Relaxed structures from a DFT study of atomic C adsorbed on Ir(111) precovered with 3.9 CO per nm²

They can include metastable forms and reference structures, such as a clean host or a free molecule. Learned potentials proposed many of the starting structures, and made any amorphous part.

A slab (C5Ir96O4), relaxed in rev-vdW-DF2 with the first 64 atoms held:
105
Lattice="10.9144 0 0 -5.4572 9.4522 0 0 0 27.5" pbc="T T F"
Ir 1.364 0.788 6
Ir 4.093 0.788 6
Ir 6.822 0.788 6
Ir 9.55 0.788 6
Ir 0 3.151 6
Ir 2.729 3.151 6
Ir 5.457 3.151 6
Ir 8.186 3.151 6
Ir -1.364 5.514 6
Ir 1.364 5.514 6
Ir 4.093 5.514 6
Ir 6.822 5.514 6
Ir -2.729 7.877 6
Ir 0 7.877 6
Ir 2.729 7.877 6
Ir 5.457 7.877 6
Ir 0 0 8.228
Ir 2.729 0 8.228
Ir 5.457 0 8.228
Ir 8.186 0 8.228
Ir -1.364 2.363 8.228
Ir 1.364 2.363 8.228
Ir 4.093 2.363 8.228
Ir 6.822 2.363 8.228
Ir -2.729 4.726 8.228
Ir 0 4.726 8.228
Ir 2.729 4.726 8.228
Ir 5.457 4.726 8.228
Ir -4.093 7.089 8.228
Ir -1.364 7.089 8.228
Ir 1.364 7.089 8.228
Ir 4.093 7.089 8.228
Ir 0 1.575 10.456
Ir 2.729 1.575 10.456
Ir 5.457 1.575 10.456
Ir 8.186 1.575 10.456
Ir -1.364 3.938 10.456
Ir 1.364 3.938 10.456
Ir 4.093 3.938 10.456
Ir 6.822 3.938 10.456
Ir -2.729 6.301 10.456
Ir 0 6.301 10.456
Ir 2.729 6.301 10.456
Ir 5.457 6.301 10.456
Ir -4.093 8.665 10.456
Ir -1.364 8.665 10.456
Ir 1.364 8.665 10.456
Ir 4.093 8.665 10.456
Ir 1.364 0.788 12.684
Ir 4.093 0.788 12.684
Ir 6.822 0.788 12.684
Ir 9.55 0.788 12.684
Ir 0 3.151 12.684
Ir 2.729 3.151 12.684
Ir 5.457 3.151 12.684
Ir 8.186 3.151 12.684
Ir -1.364 5.514 12.684
Ir 1.364 5.514 12.684
Ir 4.093 5.514 12.684
Ir 6.822 5.514 12.684
Ir -2.729 7.877 12.684
Ir 0 7.877 12.684
Ir 2.729 7.877 12.684
Ir 5.457 7.877 12.684
Ir 4.103 2.349 14.901
Ir -1.361 2.372 14.9
Ir 1.376 2.365 14.896
Ir 6.811 2.358 14.903
Ir -2.705 4.724 14.918
Ir -0.008 4.729 14.913
Ir 2.73 4.738 14.904
Ir 5.465 4.726 14.886
Ir -4.081 7.102 14.915
Ir -1.36 7.089 14.869
Ir 1.367 7.083 14.915
Ir 4.087 7.077 14.905
Ir -5.448 9.445 14.9
Ir -2.729 9.433 14.914
Ir 0.005 9.447 14.921
Ir 2.734 9.451 14.886
Ir 0.019 1.574 17.063
Ir 2.727 1.589 17.071
Ir 8.201 1.553 17.056
Ir 1.392 3.915 17.071
Ir 4.109 3.93 17.066
Ir 6.808 3.943 17.068
Ir -2.792 6.254 17.129
Ir 0.072 6.261 17.125
Ir 5.467 6.271 17.066
Ir -1.352 8.721 17.124
Ir 1.435 8.687 17.062
Ir 4.086 8.673 17.06
Ir 5.476 1.575 17.326
Ir -1.356 3.877 17.306
Ir 2.755 6.295 17.332
Ir -4.136 8.684 17.301
C -1.344 7.078 18.148
C -4.162 8.697 19.147
C 5.48 1.595 19.17
C -1.346 3.824 19.151
C 2.785 6.29 19.175
O 5.485 1.605 20.325
O -1.34 3.789 20.305
O 2.803 6.287 20.33
O -4.178 8.705 20.301

A slab (C5Ir96O4), relaxed in rev-vdW-DF2 with the first 64 atoms held:
105
Lattice="10.9144 0 0 -5.4572 9.4522 0 0 0 27.5" pbc="T T F"
Ir 1.364 0.788 6
Ir 4.093 0.788 6
Ir 6.822 0.788 6
Ir 9.55 0.788 6
Ir 0 3.151 6
Ir 2.729 3.151 6
Ir 5.457 3.151 6
Ir 8.186 3.151 6
Ir -1.364 5.514 6
Ir 1.364 5.514 6
Ir 4.093 5.514 6
Ir 6.822 5.514 6
Ir -2.729 7.877 6
Ir 0 7.877 6
Ir 2.729 7.877 6
Ir 5.457 7.877 6
Ir 0 0 8.228
Ir 2.729 0 8.228
Ir 5.457 0 8.228
Ir 8.186 0 8.228
Ir -1.364 2.363 8.228
Ir 1.364 2.363 8.228
Ir 4.093 2.363 8.228
Ir 6.822 2.363 8.228
Ir -2.729 4.726 8.228
Ir 0 4.726 8.228
Ir 2.729 4.726 8.228
Ir 5.457 4.726 8.228
Ir -4.093 7.089 8.228
Ir -1.364 7.089 8.228
Ir 1.364 7.089 8.228
Ir 4.093 7.089 8.228
Ir 0 1.575 10.456
Ir 2.729 1.575 10.456
Ir 5.457 1.575 10.456
Ir 8.186 1.575 10.456
Ir -1.364 3.938 10.456
Ir 1.364 3.938 10.456
Ir 4.093 3.938 10.456
Ir 6.822 3.938 10.456
Ir -2.729 6.301 10.456
Ir 0 6.301 10.456
Ir 2.729 6.301 10.456
Ir 5.457 6.301 10.456
Ir -4.093 8.665 10.456
Ir -1.364 8.665 10.456
Ir 1.364 8.665 10.456
Ir 4.093 8.665 10.456
Ir 1.364 0.788 12.684
Ir 4.093 0.788 12.684
Ir 6.822 0.788 12.684
Ir 9.55 0.788 12.684
Ir 0 3.151 12.684
Ir 2.729 3.151 12.684
Ir 5.457 3.151 12.684
Ir 8.186 3.151 12.684
Ir -1.364 5.514 12.684
Ir 1.364 5.514 12.684
Ir 4.093 5.514 12.684
Ir 6.822 5.514 12.684
Ir -2.729 7.877 12.684
Ir 0 7.877 12.684
Ir 2.729 7.877 12.684
Ir 5.457 7.877 12.684
Ir -1.361 2.367 14.903
Ir 1.373 2.363 14.886
Ir 4.097 2.368 14.906
Ir 6.82 2.364 14.883
Ir -2.707 4.728 14.919
Ir -0.009 4.725 14.915
Ir 2.736 4.722 14.905
Ir 5.455 4.721 14.906
Ir -4.08 7.1 14.917
Ir -1.359 7.087 14.864
Ir 1.361 7.098 14.915
Ir 4.098 7.082 14.886
Ir -5.452 9.449 14.906
Ir -2.731 9.436 14.917
Ir 0.01 9.433 14.919
Ir 2.727 9.448 14.903
Ir 0.018 1.572 17.063
Ir 2.73 1.582 17.071
Ir 5.479 1.575 17.068
Ir 8.182 1.578 17.064
Ir 1.386 3.919 17.072
Ir 6.833 3.921 17.069
Ir -2.784 6.258 17.122
Ir 0.084 6.253 17.12
Ir 2.757 6.293 17.072
Ir 5.453 6.297 17.071
Ir -1.354 8.734 17.122
Ir 4.105 8.651 17.063
Ir -1.349 3.875 17.312
Ir 4.109 3.929 17.323
Ir -4.132 8.687 17.306
Ir 1.427 8.683 17.311
C -1.345 7.078 18.14
C -1.34 3.828 19.155
C 4.117 3.925 19.165
C -4.152 8.698 19.151
C 1.473 8.698 19.155
O -1.334 3.798 20.31
O 4.124 3.921 20.32
O -4.165 8.704 20.305
O 1.502 8.707 20.309

A slab (C5Ir96O4), relaxed in rev-vdW-DF2 with the first 64 atoms held:
105
Lattice="10.9144 0 0 -5.4572 9.4522 0 0 0 27.5" pbc="T T F"
Ir 1.364 0.788 6
Ir 4.093 0.788 6
Ir 6.822 0.788 6
Ir 9.55 0.788 6
Ir 0 3.151 6
Ir 2.729 3.151 6
Ir 5.457 3.151 6
Ir 8.186 3.151 6
Ir -1.364 5.514 6
Ir 1.364 5.514 6
Ir 4.093 5.514 6
Ir 6.822 5.514 6
Ir -2.729 7.877 6
Ir 0 7.877 6
Ir 2.729 7.877 6
Ir 5.457 7.877 6
Ir 0 0 8.228
Ir 2.729 0 8.228
Ir 5.457 0 8.228
Ir 8.186 0 8.228
Ir -1.364 2.363 8.228
Ir 1.364 2.363 8.228
Ir 4.093 2.363 8.228
Ir 6.822 2.363 8.228
Ir -2.729 4.726 8.228
Ir 0 4.726 8.228
Ir 2.729 4.726 8.228
Ir 5.457 4.726 8.228
Ir -4.093 7.089 8.228
Ir -1.364 7.089 8.228
Ir 1.364 7.089 8.228
Ir 4.093 7.089 8.228
Ir 0 1.575 10.456
Ir 2.729 1.575 10.456
Ir 5.457 1.575 10.456
Ir 8.186 1.575 10.456
Ir -1.364 3.938 10.456
Ir 1.364 3.938 10.456
Ir 4.093 3.938 10.456
Ir 6.822 3.938 10.456
Ir -2.729 6.301 10.456
Ir 0 6.301 10.456
Ir 2.729 6.301 10.456
Ir 5.457 6.301 10.456
Ir -4.093 8.665 10.456
Ir -1.364 8.665 10.456
Ir 1.364 8.665 10.456
Ir 4.093 8.665 10.456
Ir 1.364 0.788 12.684
Ir 4.093 0.788 12.684
Ir 6.822 0.788 12.684
Ir 9.55 0.788 12.684
Ir 0 3.151 12.684
Ir 2.729 3.151 12.684
Ir 5.457 3.151 12.684
Ir 8.186 3.151 12.684
Ir -1.364 5.514 12.684
Ir 1.364 5.514 12.684
Ir 4.093 5.514 12.684
Ir 6.822 5.514 12.684
Ir -2.729 7.877 12.684
Ir 0 7.877 12.684
Ir 2.729 7.877 12.684
Ir 5.457 7.877 12.684
Ir 8.194 0.003 14.892
Ir -1.363 2.378 14.901
Ir 1.367 2.365 14.89
Ir 4.099 2.361 14.887
Ir 6.829 2.39 14.903
Ir -2.715 4.719 14.944
Ir -0.007 4.73 14.907
Ir 2.732 4.743 14.902
Ir 5.472 4.732 14.896
Ir -4.081 7.092 14.917
Ir -1.369 7.077 14.869
Ir 1.367 7.077 14.915
Ir 4.093 7.074 14.907
Ir -5.45 9.444 14.899
Ir -2.738 9.427 14.913
Ir 0.003 9.433 14.907
Ir 8.192 1.546 17.061
Ir 0.019 1.569 17.063
Ir 2.746 1.589 17.068
Ir 5.459 1.559 17.064
Ir 1.399 3.912 17.065
Ir 4.089 3.908 17.061
Ir -2.78 6.269 17.124
Ir 0.07 6.265 17.121
Ir 5.459 6.294 17.066
Ir -1.345 8.74 17.138
Ir 1.416 8.703 17.065
Ir 4.081 8.672 17.059
Ir -1.325 3.872 17.306
Ir 6.795 3.919 17.32
Ir 2.75 6.297 17.325
Ir -4.133 8.691 17.3
C -1.34 7.082 18.153
C -1.151 3.829 19.143
C -4.169 8.696 19.146
C 6.621 3.915 19.158
C 2.786 6.289 19.17
O -1.04 3.806 20.292
O 6.509 3.914 20.307
O 2.809 6.284 20.324
O -4.19 8.698 20.301

A slab (C5Ir96O4), relaxed in rev-vdW-DF2 with the first 64 atoms held:
105
Lattice="10.9144 0 0 -5.4572 9.4522 0 0 0 27.5" pbc="T T F"
Ir 1.364 0.788 6
Ir 4.093 0.788 6
Ir 6.822 0.788 6
Ir 9.55 0.788 6
Ir 0 3.151 6
Ir 2.729 3.151 6
Ir 5.457 3.151 6
Ir 8.186 3.151 6
Ir -1.364 5.514 6
Ir 1.364 5.514 6
Ir 4.093 5.514 6
Ir 6.822 5.514 6
Ir -2.729 7.877 6
Ir 0 7.877 6
Ir 2.729 7.877 6
Ir 5.457 7.877 6
Ir 0 0 8.228
Ir 2.729 0 8.228
Ir 5.457 0 8.228
Ir 8.186 0 8.228
Ir -1.364 2.363 8.228
Ir 1.364 2.363 8.228
Ir 4.093 2.363 8.228
Ir 6.822 2.363 8.228
Ir -2.729 4.726 8.228
Ir 0 4.726 8.228
Ir 2.729 4.726 8.228
Ir 5.457 4.726 8.228
Ir -4.093 7.089 8.228
Ir -1.364 7.089 8.228
Ir 1.364 7.089 8.228
Ir 4.093 7.089 8.228
Ir 0 1.575 10.456
Ir 2.729 1.575 10.456
Ir 5.457 1.575 10.456
Ir 8.186 1.575 10.456
Ir -1.364 3.938 10.456
Ir 1.364 3.938 10.456
Ir 4.093 3.938 10.456
Ir 6.822 3.938 10.456
Ir -2.729 6.301 10.456
Ir 0 6.301 10.456
Ir 2.729 6.301 10.456
Ir 5.457 6.301 10.456
Ir -4.093 8.665 10.456
Ir -1.364 8.665 10.456
Ir 1.364 8.665 10.456
Ir 4.093 8.665 10.456
Ir 1.364 0.788 12.684
Ir 4.093 0.788 12.684
Ir 6.822 0.788 12.684
Ir 9.55 0.788 12.684
Ir 0 3.151 12.684
Ir 2.729 3.151 12.684
Ir 5.457 3.151 12.684
Ir 8.186 3.151 12.684
Ir -1.364 5.514 12.684
Ir 1.364 5.514 12.684
Ir 4.093 5.514 12.684
Ir 6.822 5.514 12.684
Ir -2.729 7.877 12.684
Ir 0 7.877 12.684
Ir 2.729 7.877 12.684
Ir 5.457 7.877 12.684
Ir 8.192 0.005 14.894
Ir 1.367 2.361 14.893
Ir 4.106 2.363 14.894
Ir 6.837 2.374 14.931
Ir 9.533 2.351 14.9
Ir -0.006 4.73 14.897
Ir 2.739 4.743 14.9
Ir 5.47 4.727 14.896
Ir 8.188 4.716 14.92
Ir -4.081 7.096 14.911
Ir -1.366 7.085 14.87
Ir 1.372 7.084 14.913
Ir 4.09 7.08 14.908
Ir -2.738 9.428 14.911
Ir 0.009 9.437 14.907
Ir 5.46 9.442 14.898
Ir 0.028 1.599 17.065
Ir 2.744 1.592 17.066
Ir 5.439 1.565 17.07
Ir -1.329 3.895 17.057
Ir 1.375 3.918 17.071
Ir 4.089 3.912 17.069
Ir 0.071 6.249 17.139
Ir -2.768 6.268 17.123
Ir 5.462 6.299 17.059
Ir 4.094 8.649 17.052
Ir -1.348 8.741 17.142
Ir 1.394 8.689 17.054
Ir 8.216 1.551 17.31
Ir 6.812 3.951 17.321
Ir 2.747 6.29 17.324
Ir -4.132 8.699 17.306
C -1.338 7.079 18.158
C 8.317 1.387 19.145
C 6.701 4.081 19.158
C 2.79 6.302 19.168
C -4.174 8.7 19.151
O 8.382 1.277 20.294
O 6.627 4.166 20.308
O 2.818 6.311 20.323
O -4.2 8.7 20.306

A slab (C4Ir96O4), relaxed in rev-vdW-DF2 with the first 64 atoms held:
104
Lattice="10.9144 0 0 -5.4572 9.4522 0 0 0 27.5" pbc="T T F"
Ir 1.364 0.788 6
Ir 4.093 0.788 6
Ir 6.822 0.788 6
Ir 9.55 0.788 6
Ir 0 3.151 6
Ir 2.729 3.151 6
Ir 5.457 3.151 6
Ir 8.186 3.151 6
Ir -1.364 5.514 6
Ir 1.364 5.514 6
Ir 4.093 5.514 6
Ir 6.822 5.514 6
Ir -2.729 7.877 6
Ir 0 7.877 6
Ir 2.729 7.877 6
Ir 5.457 7.877 6
Ir 0 0 8.228
Ir 2.729 0 8.228
Ir 5.457 0 8.228
Ir 8.186 0 8.228
Ir -1.364 2.363 8.228
Ir 1.364 2.363 8.228
Ir 4.093 2.363 8.228
Ir 6.822 2.363 8.228
Ir -2.729 4.726 8.228
Ir 0 4.726 8.228
Ir 2.729 4.726 8.228
Ir 5.457 4.726 8.228
Ir -4.093 7.089 8.228
Ir -1.364 7.089 8.228
Ir 1.364 7.089 8.228
Ir 4.093 7.089 8.228
Ir 0 1.575 10.456
Ir 2.729 1.575 10.456
Ir 5.457 1.575 10.456
Ir 8.186 1.575 10.456
Ir -1.364 3.938 10.456
Ir 1.364 3.938 10.456
Ir 4.093 3.938 10.456
Ir 6.822 3.938 10.456
Ir -2.729 6.301 10.456
Ir 0 6.301 10.456
Ir 2.729 6.301 10.456
Ir 5.457 6.301 10.456
Ir -4.093 8.665 10.456
Ir -1.364 8.665 10.456
Ir 1.364 8.665 10.456
Ir 4.093 8.665 10.456
Ir 1.364 0.788 12.684
Ir 4.093 0.788 12.684
Ir 6.822 0.788 12.684
Ir 9.55 0.788 12.684
Ir 0 3.151 12.684
Ir 2.729 3.151 12.684
Ir 5.457 3.151 12.684
Ir 8.186 3.151 12.684
Ir -1.364 5.514 12.684
Ir 1.364 5.514 12.684
Ir 4.093 5.514 12.684
Ir 6.822 5.514 12.684
Ir -2.729 7.877 12.684
Ir 0 7.877 12.684
Ir 2.729 7.877 12.684
Ir 5.457 7.877 12.684
Ir -1.36 2.37 14.912
Ir 1.37 2.36 14.884
Ir 4.097 2.37 14.912
Ir 6.828 2.359 14.884
Ir -2.72 4.721 14.913
Ir -0.003 4.719 14.911
Ir 2.738 4.721 14.913
Ir 5.454 4.719 14.912
Ir -4.089 7.096 14.912
Ir -1.358 7.086 14.884
Ir 1.369 7.096 14.911
Ir 4.099 7.086 14.884
Ir -5.448 9.447 14.913
Ir -2.732 9.445 14.912
Ir 0.009 9.447 14.913
Ir 2.725 9.445 14.912
Ir 0.02 1.57 17.067
Ir 2.728 1.576 17.069
Ir 5.478 1.57 17.067
Ir 8.185 1.576 17.069
Ir 1.379 3.924 17.067
Ir 6.837 3.924 17.066
Ir -2.708 6.296 17.066
Ir 0 6.302 17.068
Ir 2.749 6.296 17.067
Ir 5.457 6.302 17.069
Ir -1.349 8.65 17.066
Ir 4.108 8.65 17.067
Ir -1.349 3.93 17.314
Ir 4.109 3.929 17.315
Ir -4.077 8.655 17.314
Ir 1.379 8.655 17.314
C -1.345 3.94 19.157
C 4.114 3.927 19.158
C -4.062 8.647 19.157
C 1.373 8.647 19.157
O -1.341 3.948 20.312
O 4.118 3.924 20.313
O -4.048 8.64 20.312
O 1.368 8.64 20.312
